Relaxed structures from a DFT study of interstitial H near the interface of amorphous HfO2 on amorphous InGaZnO4

They can include metastable forms and reference structures, such as a clean host or a free molecule. Learned potentials proposed many of the starting structures, and made any amorphous part.

A periodic cell (Ga20HHf40In20O160Zn20, charge +1), relaxed in HSE06:
261
Lattice="11 0 0 0 11 0 0 0 26.3517" pbc="T T T"
O 7.914 1.055 0.05
O 6.067 8.415 0.087
In 1.715 9.335 0.232
O 4.351 5.745 0.434
O 5.195 0.089 0.478
Ga 0.861 4.337 0.718
O 3.432 8.3 0.666
In 9.566 2.125 0.92
O 10.386 5.613 0.857
Zn 5.237 2.027 1.009
O 0.196 7.985 1.11
O 7.679 9.78 1.502
Zn 6.995 7.508 1.577
O 7.196 5.431 1.68
In 4.841 9.573 1.815
In 1.895 1.038 1.925
In 9.71 9.539 1.881
O 0.748 10.3 1.856
O 0.777 2.842 1.989
O 1.844 5.378 1.967
Zn 7.28 0.586 2.059
O 3.658 2.145 2.204
Ga 9.01 5.516 2.216
In 3.638 6.617 2.208
O 8.796 7.454 2.314
O 6.63 2.409 2.373
Ga 0.653 6.775 2.447
O 9.252 3.671 2.623
O 9.262 0.872 2.675
O 5.37 7.756 2.757
O 3.212 10.446 2.827
Zn 2.947 3.782 2.863
Zn 6.217 4.207 2.894
O 1.986 7.828 3.108
O 4.519 4.88 3.431
O 5.874 10.835 3.397
O 10.477 5.932 3.621
Ga 1.634 9.617 3.564
Zn 4.26 0.931 3.707
Zn 8.179 2.45 3.841
In 0.116 3.854 3.786
O 10.327 9.287 3.936
O 1.229 0.614 4.097
O 7.7 5.982 4.529
In 9.148 7.588 4.532
In 10.213 0.365 4.611
O 2.008 4.02 4.562
In 5.833 7.182 4.709
Ga 6.866 10.372 4.845
O 3.72 6.844 4.904
O 6.809 3.268 5.038
O 7.316 8.642 4.979
O 10.208 2.646 5.182
O 8.205 0.653 5.25
O 3.776 1.692 5.4
O 2.076 9.438 5.413
In 3.678 4.834 5.479
Ga 7.294 4.811 5.889
In 2.043 0.614 6.072
Zn 5.471 2.146 6.064
Ga 3.031 8.027 6.081
O 6.015 0.083 6.331
O 5.67 5.62 6.272
O 9.929 7.496 6.497
O 10.981 10.744 6.516
O 4.773 8.488 6.68
Zn 0.406 8.794 6.761
Ga 10.652 3.047 6.923
Ga 7.777 0.967 7.093
O 1.856 7.426 7.339
O 0.087 4.76 7.406
O 8.353 4.878 7.404
O 3.34 4.468 7.485
Ga 4.894 10.146 7.453
O 1.025 1.925 7.563
Ga 9.775 6.08 7.615
O 6.508 2.23 7.715
Zn 5.599 6.992 7.666
O 3.157 10.712 7.686
O 9.235 2.164 7.785
Zn 1.785 5.591 7.966
O 8.497 10.625 8.125
In 10.445 0.396 8.476
O 7.217 7.278 8.661
O 0.612 9.512 8.834
In 7.845 3.443 8.932
O 5.771 10.388 9.023
Zn 2.075 2.253 9.097
Ga 4.297 4.535 9.121
O 4.531 6.439 9.167
In 7.578 9.183 9.228
Ga 2.39 10.005 9.236
Zn 5.533 1.363 9.431
O 10.26 6.601 9.386
O 3.972 2.711 9.53
O 6.141 4.483 9.918
O 2.397 5.429 9.959
O 3.641 8.923 10.02
Ga 10.903 8.299 10.05
O 2.146 0.492 10.22
O 7.193 1.946 10.3
Ga 3.17 7.14 10.444
O 10.143 0.912 10.464
In 6.334 6.59 10.497
O 9.28 8.995 10.57
O 9.04 3.907 10.659
O 1.356 2.766 10.868
Ga 9.662 5.62 10.853
O 1.396 7.85 11.039
O 6.533 8.764 11.061
Ga 4.954 9.809 11.12
In 8.338 0.618 11.336
O 5.027 0.65 11.276
Ga 1.724 4.449 11.386
In 3.391 1.885 11.501
Zn 0.733 0.61 11.631
O 8.168 6.37 11.604
Zn 6.78 3.314 11.687
O 4.525 6.716 11.743
O 0.075 5.076 11.988
O 3.353 3.96 12.189
In 9.884 3.13 12.506
In 8.542 8.397 12.48
O 0.276 9.923 12.538
Ga 4.425 5.268 12.809
O 4.361 9.378 12.832
O 7.96 2.111 12.901
Ga 1.03 8.303 12.908
O 8.157 10.474 13.01
O 2.594 0.923 13.118
O 6.081 4.465 13.069
O 10.363 7.45 13.287
O 10.912 1.597 13.352
O 1.966 6.722 13.46
Zn 7.628 5.707 13.627
O 7.261 7.582 13.837
Zn 5.613 8.358 13.754
O 9.389 4.593 13.944
Zn 10.163 10.707 13.888
O 1.302 3.814 14.013
Hf 0.176 5.754 14.136
Zn 3.279 10.277 14.067
H 2.124 4.18 14.367
Hf 7.41 1.015 14.641
O 4.2 5.636 14.625
Hf 1.67 1.723 14.707
O 1.862 8.89 14.748
O 5.756 2.28 15.155
Hf 2.971 7.238 15.28
O 0.448 0.069 15.428
O 8.829 10.898 15.439
Hf 5.364 4.215 15.473
O 7.135 5.096 15.548
O 4.689 8.34 15.495
O 3.006 0.263 15.749
O 8.573 2.418 15.675
O 5.98 10.845 15.712
O 3.217 2.905 15.809
O 1.6 5.767 15.8
O 10.104 6.047 15.869
Hf 8.94 4.403 16.141
O 0.556 2.375 16.272
Hf 9.963 1.147 16.576
Hf 4.58 1.268 16.559
Hf 1.151 9.653 16.737
O 7.503 7.809 16.957
Hf 5.975 9.12 16.974
O 2.354 7.897 17.162
O 10.714 8.216 17.156
O 5.311 4.403 17.412
Hf 0.503 6.348 17.418
O 10.801 4.291 17.507
Hf 1.819 3.337 17.558
O 10.323 10.583 17.824
O 8.206 4.673 17.946
O 5.923 1.576 18.06
O 5.117 7.563 18.062
O 3.463 2.208 18.246
Hf 6.692 6.146 18.222
Hf 8.946 8.685 18.179
O 9.326 1.931 18.334
O 7.489 10.088 18.316
O 2.127 10.357 18.28
O 4.837 10.147 18.39
O 2.017 5.175 18.533
O 1.039 2.188 18.959
Hf 3.47 8.572 19.019
Hf 5.221 3.253 19.217
Hf 9.883 3.736 19.275
O 10.542 6.103 19.299
O 8.091 7.18 19.309
Hf 6.272 0.29 19.706
Hf 9.8 0.414 19.7
Hf 2.564 0.862 19.719
O 1.607 7.818 19.698
O 5.78 5.324 19.773
O 9.944 9.109 19.936
O 6.812 2.54 20.244
O 4.558 1.305 20.379
Hf 1.354 5.823 20.378
O 8.623 4.7 20.474
O 2.986 9.954 20.589
O 8.106 0.089 20.723
O 0.579 0.182 20.652
O 4.195 7.632 20.67
O 9.742 2.183 20.78
O 4.112 3.842 20.804
O 0.364 4.124 20.788
Hf 9.232 6.569 20.953
Hf 0.75 9.133 21.074
O 2.301 1.996 21.448
O 5.987 9.93 21.406
Hf 4.638 5.746 21.609
O 0.121 7.047 21.735
Hf 7.546 3.593 21.799
Hf 0.418 2.301 21.892
O 7.97 7.808 21.895
O 2.513 5.943 21.989
Hf 4.176 9.229 22.249
O 6.486 5.239 22.293
Hf 7.898 9.769 22.339
Hf 4.137 2.35 22.351
O 10.085 9.588 22.536
O 2.072 8.697 22.59
O 4.054 0.229 22.844
O 8.898 5.534 22.828
O 6.174 2.459 22.919
O 5.081 7.4 23.082
O 4.137 4.302 23.223
O 8.74 2.871 23.272
O 0.592 0.846 23.456
Hf 1.526 6.976 23.462
O 0.423 3.419 23.556
Hf 7.221 6.739 23.572
O 8.499 0.119 23.957
O 7.228 8.797 24.065
O 3.268 2.115 24.314
Hf 9.689 4.408 24.368
Hf 10.382 10.438 24.361
O 3.954 9.27 24.497
O 6.119 0.332 24.591
Hf 7.33 1.995 24.585
O 0.07 6.038 24.563
O 2.94 6.36 24.698
Hf 4.127 0.239 24.873
O 5.875 5.864 24.899
O 0.614 8.641 24.878
Hf 1.204 2.056 25.015
Hf 3.984 4.369 25.189
O 8.495 6.378 25.213
Hf 4.565 7.438 25.333
O 8.212 3.63 25.588
O 5.544 3.106 25.77
Hf 10.152 7.294 25.844
O 9.293 9.248 25.847
Hf 7.277 10.026 25.767
O 10.799 0.785 25.919
O 10.722 3.316 25.946
O 2.24 3.702 26.002
O 2.381 0.383 26.122
Zn 6.812 4.809 26.248

A periodic cell (Ga20HHf40In20O160Zn20, charge -1), relaxed in HSE06:
261
Lattice="11 0 0 0 11 0 0 0 26.3517" pbc="T T T"
O 7.871 1.055 0.077
O 6.008 8.397 0.145
In 1.69 9.314 0.246
O 4.312 5.714 0.426
O 5.168 0.084 0.476
Ga 0.83 4.315 0.726
O 3.392 8.267 0.67
O 10.342 5.571 0.832
In 9.539 2.106 0.919
Zn 5.198 2.02 1.03
O 0.161 7.936 1.149
O 7.635 9.781 1.534
Zn 6.899 7.434 1.619
O 7.131 5.388 1.703
In 4.834 9.546 1.808
In 1.855 1.037 1.897
In 9.665 9.483 1.884
O 0.715 10.271 1.868
O 0.713 2.818 1.983
O 1.787 5.348 2.014
Zn 7.25 0.592 2.089
O 3.606 2.162 2.218
Ga 8.967 5.487 2.17
In 3.602 6.573 2.196
O 8.713 7.405 2.32
O 6.572 2.403 2.394
Ga 0.629 6.771 2.513
O 9.208 3.663 2.602
O 9.22 0.893 2.704
O 5.282 7.728 2.82
O 3.201 10.474 2.761
Zn 2.943 3.777 2.965
Zn 6.173 4.187 2.991
O 1.978 7.821 3.133
O 5.827 10.826 3.399
O 4.475 4.895 3.503
Ga 1.685 9.633 3.541
O 10.415 5.913 3.627
Zn 4.229 0.943 3.712
In 0.062 3.837 3.771
Zn 8.178 2.441 3.866
O 10.19 9.248 3.939
O 1.194 0.601 4.085
In 9.007 7.551 4.532
In 10.18 0.31 4.605
O 1.932 3.973 4.622
O 7.537 5.947 4.601
In 5.676 7.103 4.796
Ga 6.791 10.32 4.854
O 6.771 3.22 5.039
O 3.582 6.739 5.03
O 7.178 8.579 4.985
O 10.117 2.654 5.162
O 8.168 0.558 5.273
O 2.203 9.503 5.341
O 3.74 1.731 5.412
In 3.529 4.754 5.679
Ga 7.178 4.75 5.955
In 2.029 0.571 6.08
Zn 5.466 2.061 6.1
Ga 2.936 8.03 6.112
O 5.909 0.017 6.316
O 5.52 5.475 6.395
O 9.797 7.479 6.483
O 10.971 10.706 6.504
O 4.7 8.368 6.753
Ga 10.612 3.071 6.895
Zn 0.228 8.782 6.862
Ga 7.806 0.875 7.11
O 1.698 7.493 7.318
O 8.284 4.844 7.422
O 1.004 1.935 7.481
O 0.008 4.78 7.453
Ga 4.826 10.059 7.471
Ga 9.672 6.084 7.628
O 6.575 2.155 7.695
O 3.085 4.421 7.724
O 3.087 10.622 7.723
O 9.248 2.124 7.764
Zn 5.452 6.865 7.812
Zn 1.667 5.74 8.149
O 8.528 10.551 8.152
In 10.467 0.442 8.487
Zn 2.234 2.784 8.671
O 7.104 7.247 8.733
O 0.508 9.539 8.857
In 7.863 3.363 8.958
O 5.784 10.324 8.971
O 4.113 2.522 9.268
In 7.525 9.15 9.3
Ga 2.317 9.939 9.303
Zn 5.636 1.249 9.414
O 4.465 6.264 9.362
O 10.109 6.762 9.365
Ga 4.411 4.377 9.504
O 6.264 4.429 10.014
O 3.652 8.85 9.963
O 1.971 5.844 10.088
Ga 10.797 8.4 10.153
O 2.112 0.361 10.361
O 10.108 1.011 10.45
O 7.245 1.86 10.355
O 1.494 2.903 10.522
O 9.029 3.963 10.59
In 6.279 6.58 10.621
Ga 3.107 7.192 10.647
O 9.184 9.141 10.719
Ga 9.534 5.711 10.794
O 1.331 8.207 11.133
O 6.409 8.752 11.117
O 5.005 0.619 11.221
Ga 4.849 9.807 11.166
In 3.343 1.825 11.258
O 3.686 4.109 11.325
Ga 1.65 4.523 11.334
In 8.399 0.541 11.44
Zn 0.665 0.682 11.558
O 8.129 6.481 11.646
Zn 6.849 3.256 11.747
O 10.92 5.204 11.889
O 4.478 6.694 11.945
In 9.898 3.243 12.45
In 8.522 8.515 12.694
O 0.185 10.138 12.662
Ga 4.347 5.006 12.823
O 4.104 9.373 12.796
O 8.159 2.138 12.914
Ga 1.001 8.54 13.008
O 6.164 4.495 13.063
O 7.967 10.527 13.148
O 0.3 1.921 13.165
O 2.897 1.153 13.264
O 1.675 4.321 13.258
O 10.358 7.581 13.335
Zn 5.363 8.082 13.44
O 1.92 6.942 13.452
Zn 7.613 5.778 13.64
H 4.038 3.447 13.668
O 9.395 4.678 13.917
O 7.127 7.62 13.854
Hf 0.206 5.832 14.003
Zn 10.904 0.158 14.176
Hf 2.124 2.668 14.241
Zn 3.343 10.419 14.22
O 4.229 5.71 14.599
Hf 7.777 0.983 14.734
O 1.815 9.014 14.838
O 6.062 2.294 15.161
Hf 2.919 7.222 15.235
Hf 5.375 4.192 15.335
O 4.65 8.265 15.307
O 9.423 0.126 15.43
O 7.125 5.184 15.578
O 8.928 2.508 15.709
O 1.614 5.659 15.72
O 0.995 0.311 15.788
O 0.858 2.802 15.784
O 10.167 6.078 15.813
O 3.484 2.936 15.872
O 6.532 10.898 15.926
O 3.949 10.742 16.046
Hf 8.962 4.473 16.094
Hf 4.9 1.341 16.566
Hf 10.471 1.441 16.716
Hf 5.696 9.182 16.729
Hf 1.105 9.629 16.844
O 7.367 8.107 16.962
O 2.252 7.79 17.142
O 10.645 8.182 17.196
Hf 0.519 6.329 17.348
Hf 1.972 3.374 17.416
O 5.375 4.341 17.352
O 10.787 4.185 17.469
O 8.217 4.728 17.932
O 4.951 7.478 17.895
O 10.452 10.617 17.885
Hf 6.585 6.168 18.09
O 6.006 1.535 18.186
Hf 8.909 8.758 18.153
O 9.332 1.984 18.336
O 3.539 2.268 18.296
O 2.303 10.222 18.292
O 1.072 1.888 18.376
O 2.033 5.157 18.487
O 5.093 9.959 18.599
O 7.927 10.411 18.693
Hf 3.486 8.514 19.021
Hf 5.258 3.286 19.207
Hf 9.765 3.829 19.234
O 10.544 6.043 19.235
O 8.011 7.203 19.189
Hf 9.568 0.46 19.644
Hf 2.575 0.823 19.631
O 5.727 5.386 19.692
O 1.62 7.791 19.725
Hf 6.275 0.225 19.835
O 9.913 8.791 20.006
O 6.838 2.652 20.278
Hf 1.319 5.766 20.33
O 4.561 1.282 20.415
O 8.606 4.827 20.503
O 0.445 0.172 20.562
O 0.432 3.984 20.617
O 2.95 9.962 20.621
O 4.205 7.638 20.692
O 9.656 2.252 20.768
O 4.119 3.845 20.79
Hf 9.202 6.742 20.822
O 8.061 0.196 21.019
Hf 0.713 9.132 21.047
O 2.242 1.97 21.325
O 5.96 9.885 21.508
Hf 4.613 5.742 21.583
O 0.097 6.953 21.724
Hf 0.353 2.237 21.844
Hf 7.591 3.638 21.831
O 2.487 5.91 21.949
O 7.913 7.797 21.925
Hf 4.11 2.34 22.309
O 6.433 5.241 22.275
Hf 4.126 9.222 22.265
Hf 7.863 9.759 22.44
O 2.012 8.669 22.591
O 10.059 9.535 22.577
O 4.006 0.232 22.854
O 6.144 2.481 22.931
O 8.819 5.461 22.875
O 5.025 7.389 23.113
O 4.088 4.288 23.205
O 8.73 2.809 23.316
O 0.568 0.805 23.441
Hf 1.488 6.927 23.412
O 0.387 3.385 23.505
Hf 7.199 6.695 23.579
O 8.485 0.059 24.055
O 7.194 8.741 24.148
O 3.222 2.118 24.296
Hf 9.651 4.388 24.379
Hf 10.382 10.399 24.385
O 3.915 9.274 24.514
O 6.099 0.301 24.582
Hf 7.288 1.984 24.588
O 0.044 6.014 24.557
O 2.905 6.339 24.686
Hf 4.101 0.244 24.875
O 5.842 5.835 24.905
O 0.589 8.624 24.908
Hf 1.166 2.051 24.98
Hf 3.939 4.345 25.163
O 8.472 6.376 25.238
Hf 4.53 7.42 25.315
O 8.159 3.626 25.599
O 5.49 3.074 25.768
Hf 7.253 10.014 25.804
O 10.786 0.771 25.923
O 10.697 3.29 25.934
Hf 10.136 7.262 25.853
O 9.281 9.227 25.912
O 2.197 3.692 25.996
O 2.354 0.376 26.122
Zn 6.736 4.766 26.275

A periodic cell (Ga20HHf40In20O160Zn20, charge -1), relaxed in HSE06:
261
Lattice="11 0 0 0 11 0 0 0 26.3517" pbc="T T T"
O 7.872 1.059 0.076
O 6.018 8.385 0.146
In 1.694 9.295 0.249
O 4.318 5.707 0.443
O 5.183 0.062 0.471
Ga 0.816 4.316 0.703
O 3.402 8.261 0.682
O 10.329 5.563 0.845
In 9.559 2.084 0.926
Zn 5.222 2.001 1.021
O 0.162 7.931 1.146
O 7.642 9.777 1.532
Zn 6.918 7.433 1.623
O 7.136 5.378 1.725
In 4.851 9.539 1.82
In 1.867 1.021 1.894
O 0.706 2.797 1.945
In 9.673 9.481 1.897
O 0.727 10.259 1.871
O 1.793 5.353 1.969
Zn 7.267 0.583 2.097
O 3.62 2.141 2.187
Ga 8.967 5.484 2.201
In 3.617 6.578 2.222
O 8.728 7.409 2.326
O 6.576 2.381 2.405
Ga 0.632 6.757 2.5
O 9.205 3.645 2.613
O 9.245 0.863 2.696
O 5.315 7.724 2.825
O 3.219 10.467 2.765
Zn 2.927 3.769 2.865
Zn 6.19 4.167 3.018
O 1.975 7.812 3.129
O 5.844 10.818 3.407
O 4.465 4.859 3.473
Ga 1.699 9.625 3.541
O 10.425 5.905 3.626
Zn 4.257 0.954 3.704
In 0.059 3.813 3.748
Zn 8.179 2.426 3.882
O 10.223 9.246 3.951
O 1.219 0.601 4.079
O 1.933 3.954 4.524
In 10.211 0.313 4.606
O 7.599 5.955 4.611
In 9.052 7.551 4.554
In 5.737 7.13 4.811
Ga 6.815 10.338 4.865
O 6.779 3.247 5.032
O 3.629 6.774 4.962
O 7.23 8.603 4.997
O 10.156 2.637 5.172
O 8.194 0.59 5.256
O 2.233 9.506 5.338
O 3.782 1.729 5.407
In 3.549 4.762 5.545
Ga 7.222 4.759 5.972
In 2.072 0.58 6.067
Ga 2.976 8.026 6.087
Zn 5.477 2.089 6.16
O 5.942 0.027 6.333
O 5.561 5.506 6.35
O 9.839 7.481 6.514
O 0.011 10.698 6.503
O 4.729 8.352 6.76
Ga 10.696 3.076 6.889
Zn 0.278 8.779 6.86
Ga 7.866 0.919 7.093
O 1.751 7.514 7.32
O 8.324 4.849 7.441
O 1.073 1.931 7.483
O 3.019 4.444 7.491
O 0.04 4.783 7.475
Ga 4.86 10.047 7.461
O 6.668 2.196 7.691
Ga 9.709 6.08 7.657
O 3.127 10.63 7.719
O 9.33 2.129 7.762
Zn 5.451 6.812 7.815
Zn 1.737 5.742 8.099
O 8.556 10.573 8.125
In 10.514 0.434 8.465
Zn 2.381 2.885 8.543
O 7.103 7.303 8.707
O 0.551 9.532 8.883
In 8.042 3.352 9.024
O 5.782 10.314 8.989
O 4.247 2.572 9.082
In 7.554 9.188 9.279
Ga 2.356 9.961 9.286
Zn 5.693 1.249 9.385
O 4.559 6.109 9.385
O 10.148 6.739 9.417
Ga 4.742 4.266 9.617
O 3.648 8.804 9.948
O 6.569 4.515 10.041
O 2.067 5.78 10.084
Ga 10.804 8.401 10.163
O 2.179 0.344 10.407
O 10.142 0.977 10.416
O 7.251 1.909 10.363
O 1.737 2.972 10.453
O 9.29 3.925 10.619
In 6.329 6.63 10.596
Ga 3.046 7.208 10.702
O 9.19 9.143 10.703
Ga 9.565 5.705 10.866
O 6.412 8.755 11.128
Ga 4.845 9.809 11.133
O 5.041 0.611 11.204
O 1.312 8.127 11.182
In 3.399 1.836 11.283
Ga 1.531 4.544 11.305
In 8.429 0.647 11.445
O 4.512 3.688 11.433
Zn 0.683 0.692 11.537
O 8.142 6.494 11.675
Zn 6.559 3.243 11.819
O 4.413 6.67 11.946
O 10.963 5.231 12.051
In 9.761 3.353 12.693
In 8.442 8.552 12.653
O 0.256 10.154 12.652
Ga 4.247 5.021 12.805
O 4.027 9.412 12.757
O 8.021 2.211 12.939
O 2.49 4.231 12.906
Ga 0.966 8.52 13.043
O 0.214 1.922 13.109
O 7.988 10.59 13.123
O 2.868 1.277 13.314
O 6.041 4.506 13.336
O 10.258 7.683 13.386
Zn 5.268 8.15 13.444
O 1.8 6.872 13.523
Zn 7.451 5.877 13.749
O 7.031 7.712 13.848
O 9.12 4.866 13.996
H 0.358 4.04 14.096
Zn 10.784 0.093 14.16
Hf 1.905 2.754 14.198
Hf 0.031 5.937 14.16
Zn 3.253 10.479 14.192
O 4.107 5.612 14.646
Hf 7.706 1.016 14.735
O 1.802 8.979 14.843
O 6.04 2.356 15.206
Hf 2.868 7.177 15.264
O 4.597 8.223 15.316
O 9.333 0.134 15.44
Hf 5.375 4.261 15.442
O 8.919 2.542 15.677
O 3.455 3.007 15.71
O 0.889 0.231 15.756
O 1.506 5.642 15.755
O 0.856 2.671 15.891
O 7.036 5.362 15.855
O 6.45 10.904 15.875
O 10.05 6.127 15.951
O 3.879 10.757 16.017
Hf 8.898 4.486 16.191
Hf 4.823 1.359 16.543
Hf 10.414 1.398 16.726
Hf 5.665 9.175 16.718
Hf 1.095 9.607 16.852
O 7.346 8.147 16.966
O 2.24 7.755 17.163
O 10.647 8.182 17.241
Hf 1.948 3.352 17.432
O 5.282 4.314 17.438
Hf 0.5 6.325 17.432
O 10.736 4.178 17.474
O 4.94 7.446 17.898
O 10.434 10.601 17.896
O 8.171 4.621 18.027
Hf 6.564 6.137 18.09
O 5.962 1.507 18.16
O 3.516 2.22 18.209
Hf 8.886 8.741 18.168
O 9.299 1.951 18.344
O 2.29 10.207 18.293
O 1.048 1.908 18.465
O 2.002 5.127 18.516
O 5.075 9.93 18.587
O 7.909 10.401 18.701
Hf 3.478 8.487 19.028
Hf 5.228 3.243 19.231
O 8.015 7.156 19.174
Hf 9.764 3.785 19.263
O 10.526 6.007 19.278
Hf 2.55 0.795 19.639
Hf 9.562 0.429 19.66
O 5.727 5.344 19.726
O 1.599 7.755 19.723
Hf 6.264 0.216 19.824
O 9.889 8.777 20.023
O 6.816 2.585 20.281
O 4.525 1.278 20.388
Hf 1.311 5.737 20.378
O 8.611 4.782 20.542
O 0.442 0.133 20.572
O 2.942 9.934 20.619
O 0.422 3.966 20.663
O 4.194 7.611 20.694
O 9.659 2.212 20.771
O 4.078 3.825 20.798
Hf 9.182 6.708 20.853
O 8.047 0.181 21.023
Hf 0.696 9.1 21.055
O 2.23 1.937 21.341
O 5.942 9.878 21.496
Hf 4.612 5.72 21.591
O 0.089 6.937 21.742
Hf 7.552 3.603 21.823
Hf 0.346 2.209 21.859
O 7.878 7.789 21.913
O 2.486 5.904 21.979
Hf 4.086 2.321 22.322
O 6.43 5.216 22.298
Hf 4.119 9.203 22.267
Hf 7.849 9.748 22.441
O 2.004 8.656 22.595
O 10.044 9.513 22.586
O 4.001 0.212 22.852
O 6.121 2.454 22.93
O 8.829 5.504 22.881
O 5.023 7.375 23.113
O 4.083 4.269 23.216
O 8.709 2.811 23.3
O 0.562 0.786 23.45
Hf 1.482 6.924 23.442
O 0.376 3.366 23.511
Hf 7.19 6.692 23.587
O 8.48 0.053 24.056
O 7.186 8.737 24.149
O 3.211 2.093 24.296
Hf 9.639 4.383 24.367
Hf 10.371 10.382 24.391
O 3.91 9.256 24.516
O 6.095 0.293 24.58
Hf 7.276 1.982 24.593
O 0.038 5.998 24.577
O 2.903 6.332 24.705
Hf 4.098 0.226 24.876
O 5.832 5.825 24.911
O 0.587 8.604 24.91
Hf 1.16 2.037 24.985
Hf 3.943 4.342 25.175
O 8.452 6.375 25.255
Hf 4.53 7.412 25.333
O 8.143 3.635 25.576
O 5.492 3.062 25.764
Hf 7.25 10.011 25.807
O 10.785 0.758 25.928
O 10.679 3.285 25.923
Hf 10.121 7.251 25.865
O 9.278 9.219 25.912
O 2.193 3.683 25.986
O 2.354 0.355 26.121
Zn 6.744 4.777 26.289
